Relaxed structures from a DFT study of interstitial C in AlN (P63mc)

They can include metastable forms, forms that only their symmetry keeps from distorting, and reference structures, such as a clean host or a free molecule. Many lattices were held, and may come from another functional. Learned potentials proposed many of the starting structures, and made any amorphous part.

A supercell with the defect (36 Al, 1 C and 36 N atoms, charge -2), relaxed in r2SCAN:
73
Lattice="-7.7678 -2.6908 -4.9789 7.7678 2.6908 -4.9789 4.6607 -8.0725 4.9789" pbc="T T T"
N 1.524 -0.896 -8.05
N -1.561 -0.916 -8.024
Al -0.014 -1.838 -7.43
N -1.557 -3.824 -6.072
N 1.541 -4.47 -5.592
N 3.082 -1.817 -5.58
N 4.684 0.92 -5.574
N 4.629 -4.504 -5.527
N -3.174 -1.734 -5.517
N 0.047 -1.723 -5.523
Al 4.666 -0.902 -5.117
Al 1.495 -6.255 -4.969
Al 3.085 -3.59 -4.971
Al -1.567 -0.92 -4.975
Al 4.638 -6.286 -4.948
Al -3.09 -3.579 -4.944
Al -0.026 -3.572 -4.949
Al 1.58 -0.885 -4.946
Al 6.213 1.797 -4.948
C -1.556 -4.733 -4.835
N 4.599 -0.876 -3.246
N 7.838 -0.863 -3.245
N -4.64 -6.279 -3.078
N 1.552 -6.276 -3.066
N 4.655 -6.294 -3.059
N 7.73 -6.245 -3.053
N 3.137 -3.588 -3.076
N 6.213 -3.574 -3.116
N -1.565 -0.884 -3.071
N 1.575 -0.86 -3.058
N -3.218 -3.499 -2.987
N 0.113 -3.496 -2.983
N -1.551 -6.455 -2.923
Al -1.551 -4.493 -2.838
Al 6.217 -1.718 -2.759
Al 3.099 -7.189 -2.474
Al 6.212 -7.186 -2.465
Al -4.688 -4.478 -2.484
Al 1.586 -4.471 -2.471
Al 4.683 -4.485 -2.487
Al 7.744 -4.462 -2.474
Al -3.133 -1.751 -2.474
Al 3.131 -1.781 -2.511
Al 9.306 -1.768 -2.519
Al 0.017 -1.743 -2.476
Al -3.135 -7.216 -2.432
Al 0.034 -7.214 -2.424
Al 4.676 0.829 -2.439
N -1.539 -4.483 -0.669
N -1.569 -9.845 -0.566
N 3.092 -7.198 -0.579
N 6.235 -7.177 -0.565
N 4.65 -4.59 -0.599
N 7.792 -4.572 -0.589
N 1.615 -4.493 -0.591
N 10.848 -4.474 -0.558
N 3.108 -1.78 -0.609
N 0 -1.733 -0.595
N 0.02 -7.162 -0.544
Al -1.559 -6.256 -0.072
Al 0.026 -3.571 -0.14
Al -0.027 -8.939 0.044
Al 1.566 -6.268 0.023
Al 4.643 -6.341 0.016
Al 7.806 -6.322 0.033
Al 3.172 -3.573 0
Al 1.56 -0.889 0.011
Al 6.216 -3.845 0.142
N 1.55 -6.272 1.922
N 4.641 -6.312 1.921
N 7.797 -6.301 1.931
Al 3.087 -7.183 2.521
Al 6.227 -7.159 2.515

A supercell with the defect (36 Al, 1 C and 36 N atoms, charge -2), relaxed in HSE06:
73
Lattice="-7.7678 -2.6908 -4.9789 7.7678 2.6908 -4.9789 4.6607 -8.0725 4.9789" pbc="T T T"
N 1.524 -0.896 -8.05
N -1.561 -0.917 -8.023
Al -0.014 -1.839 -7.429
N -1.557 -3.821 -6.066
N 1.542 -4.47 -5.593
N 3.083 -1.816 -5.58
N 4.684 0.919 -5.573
N 4.63 -4.503 -5.527
N -3.176 -1.733 -5.516
N 0.049 -1.722 -5.522
Al 4.668 -0.903 -5.117
Al 1.494 -6.255 -4.969
Al 3.086 -3.59 -4.971
Al -1.567 -0.922 -4.976
Al 4.637 -6.286 -4.948
Al -3.093 -3.577 -4.943
Al -0.022 -3.571 -4.948
Al 1.581 -0.885 -4.946
Al 6.212 1.797 -4.947
C -1.556 -4.733 -4.846
N 4.599 -0.876 -3.245
N 7.838 -0.864 -3.244
N -4.64 -6.279 -3.078
N 1.552 -6.276 -3.066
N 4.655 -6.295 -3.058
N 7.729 -6.246 -3.053
N 3.136 -3.588 -3.075
N 6.213 -3.572 -3.113
N -1.565 -0.883 -3.071
N 1.575 -0.86 -3.058
N -3.217 -3.499 -2.987
N 0.113 -3.496 -2.983
N -1.551 -6.454 -2.926
Al -1.551 -4.493 -2.842
Al 6.217 -1.717 -2.754
Al 3.098 -7.19 -2.474
Al 6.211 -7.187 -2.465
Al -4.687 -4.478 -2.485
Al 1.586 -4.471 -2.471
Al 4.682 -4.486 -2.488
Al 7.744 -4.462 -2.474
Al -3.133 -1.75 -2.474
Al 3.13 -1.781 -2.511
Al 9.307 -1.768 -2.52
Al 0.016 -1.743 -2.476
Al -3.134 -7.215 -2.433
Al 0.033 -7.213 -2.425
Al 4.676 0.828 -2.437
N -1.539 -4.484 -0.67
N -1.57 -9.845 -0.565
N 3.091 -7.199 -0.579
N 6.235 -7.177 -0.564
N 4.649 -4.593 -0.6
N 7.793 -4.574 -0.589
N 1.615 -4.493 -0.591
N 10.847 -4.474 -0.557
N 3.107 -1.78 -0.609
N -0.001 -1.733 -0.595
N 0.019 -7.161 -0.544
Al -1.559 -6.254 -0.072
Al 0.025 -3.571 -0.14
Al -0.028 -8.939 0.044
Al 1.566 -6.268 0.022
Al 4.642 -6.343 0.016
Al 7.807 -6.322 0.034
Al 3.173 -3.573 0
Al 1.559 -0.89 0.011
Al 6.215 -3.845 0.138
N 1.55 -6.272 1.922
N 4.641 -6.312 1.922
N 7.797 -6.301 1.932
Al 3.087 -7.183 2.522
Al 6.227 -7.159 2.515

A supercell with the defect (36 Al, 1 C and 36 N atoms, charge -2), relaxed in PBEsol:
73
Lattice="-7.7678 -2.6908 -4.9789 7.7678 2.6908 -4.9789 4.6607 -8.0725 4.9789" pbc="T T T"
N -1.562 -0.919 -8.018
N 1.518 -0.899 -8.048
Al -0.019 -1.848 -7.425
N -1.559 -3.828 -6.079
N 1.54 -4.468 -5.594
N 3.08 -1.82 -5.58
N 4.686 0.923 -5.574
N 4.628 -4.505 -5.526
N -3.176 -1.737 -5.511
N 0.048 -1.726 -5.516
Al 4.665 -0.901 -5.131
Al 1.491 -6.251 -4.97
Al 3.085 -3.591 -4.97
Al -1.568 -0.923 -4.975
Al 4.636 -6.287 -4.946
Al -3.1 -3.575 -4.936
Al -0.016 -3.568 -4.941
Al 1.583 -0.884 -4.943
Al 6.212 1.799 -4.942
C -1.556 -4.721 -4.845
N 4.598 -0.878 -3.256
N 7.838 -0.865 -3.255
N -4.641 -6.28 -3.078
N 1.554 -6.275 -3.066
N 4.655 -6.297 -3.056
N 7.727 -6.246 -3.052
N 3.139 -3.588 -3.075
N 6.213 -3.577 -3.125
N -1.565 -0.883 -3.072
N 1.578 -0.858 -3.055
N -3.219 -3.5 -2.979
N 0.114 -3.496 -2.975
N -1.55 -6.449 -2.919
Al -1.551 -4.491 -2.829
Al 6.217 -1.723 -2.774
Al 3.099 -7.191 -2.473
Al 6.211 -7.19 -2.463
Al -4.694 -4.481 -2.485
Al 1.591 -4.473 -2.469
Al 4.685 -4.487 -2.491
Al 7.743 -4.461 -2.476
Al 3.133 -1.781 -2.512
Al 9.304 -1.767 -2.522
Al -3.135 -1.746 -2.474
Al 0.017 -1.737 -2.477
Al -3.137 -7.215 -2.433
Al 0.039 -7.213 -2.425
Al 4.679 0.819 -2.433
N -1.538 -4.483 -0.685
N -1.571 -9.844 -0.564
N 3.091 -7.2 -0.578
N 6.237 -7.176 -0.562
N 4.651 -4.59 -0.602
N 7.792 -4.572 -0.59
N 1.621 -4.494 -0.589
N 10.845 -4.473 -0.554
N 3.107 -1.777 -0.608
N -0.002 -1.729 -0.595
N 0.024 -7.161 -0.543
Al 0.028 -3.569 -0.154
Al -1.559 -6.257 -0.082
Al -0.031 -8.937 0.045
Al 1.569 -6.267 0.025
Al 4.644 -6.343 0.016
Al 7.808 -6.322 0.037
Al 3.177 -3.571 -0.001
Al 1.558 -0.889 0.012
Al 6.216 -3.843 0.143
N 1.551 -6.272 1.925
N 4.642 -6.311 1.922
N 7.802 -6.302 1.935
Al 3.087 -7.182 2.524
Al 6.229 -7.156 2.517

A supercell with the defect (36 Al, 1 C and 36 N atoms, charge -2), relaxed in RPBE:
73
Lattice="-7.7678 -2.6908 -4.9789 7.7678 2.6908 -4.9789 4.6607 -8.0725 4.9789" pbc="T T T"
N -1.562 -0.92 -8.017
N 1.518 -0.9 -8.048
Al -0.019 -1.849 -7.423
N -1.558 -3.813 -6.084
N 1.54 -4.468 -5.594
N 3.08 -1.82 -5.581
N 4.686 0.923 -5.574
N 4.628 -4.505 -5.525
N -3.179 -1.735 -5.509
N 0.05 -1.723 -5.515
Al 4.666 -0.902 -5.133
Al 1.491 -6.251 -4.97
Al 3.085 -3.59 -4.97
Al -1.568 -0.924 -4.975
Al 4.636 -6.287 -4.946
Al -3.098 -3.576 -4.936
Al -0.018 -3.569 -4.941
Al 1.585 -0.883 -4.942
Al 6.212 1.798 -4.942
C -1.556 -4.725 -4.846
N 4.596 -0.879 -3.258
N 7.84 -0.865 -3.257
N -4.64 -6.28 -3.079
N 1.554 -6.276 -3.067
N 4.654 -6.297 -3.056
N 7.726 -6.245 -3.051
N 3.138 -3.589 -3.075
N 6.212 -3.576 -3.122
N -1.565 -0.883 -3.072
N 1.578 -0.858 -3.054
N -3.219 -3.5 -2.978
N 0.114 -3.497 -2.974
N -1.55 -6.45 -2.919
Al -1.551 -4.491 -2.829
Al 6.218 -1.722 -2.775
Al 3.098 -7.192 -2.473
Al 6.21 -7.19 -2.463
Al -4.694 -4.481 -2.486
Al 1.591 -4.474 -2.47
Al 4.684 -4.487 -2.491
Al 7.743 -4.46 -2.476
Al 3.133 -1.782 -2.511
Al 9.305 -1.768 -2.522
Al -3.135 -1.745 -2.475
Al 0.016 -1.737 -2.477
Al -3.137 -7.216 -2.433
Al 0.039 -7.214 -2.425
Al 4.68 0.817 -2.431
N -1.538 -4.483 -0.687
N -1.571 -9.844 -0.564
N 3.091 -7.2 -0.578
N 6.238 -7.176 -0.562
N 4.651 -4.591 -0.602
N 7.792 -4.571 -0.59
N 1.622 -4.494 -0.589
N 10.844 -4.473 -0.553
N 3.107 -1.778 -0.608
N -0.002 -1.729 -0.595
N 0.022 -7.16 -0.542
Al 0.028 -3.569 -0.156
Al -1.559 -6.256 -0.08
Al -0.033 -8.936 0.046
Al 1.569 -6.268 0.025
Al 4.644 -6.344 0.016
Al 7.808 -6.321 0.038
Al 3.177 -3.571 -0.001
Al 1.558 -0.889 0.012
Al 6.215 -3.844 0.14
N 1.551 -6.273 1.925
N 4.641 -6.312 1.922
N 7.802 -6.302 1.936
Al 3.086 -7.183 2.525
Al 6.229 -7.156 2.517
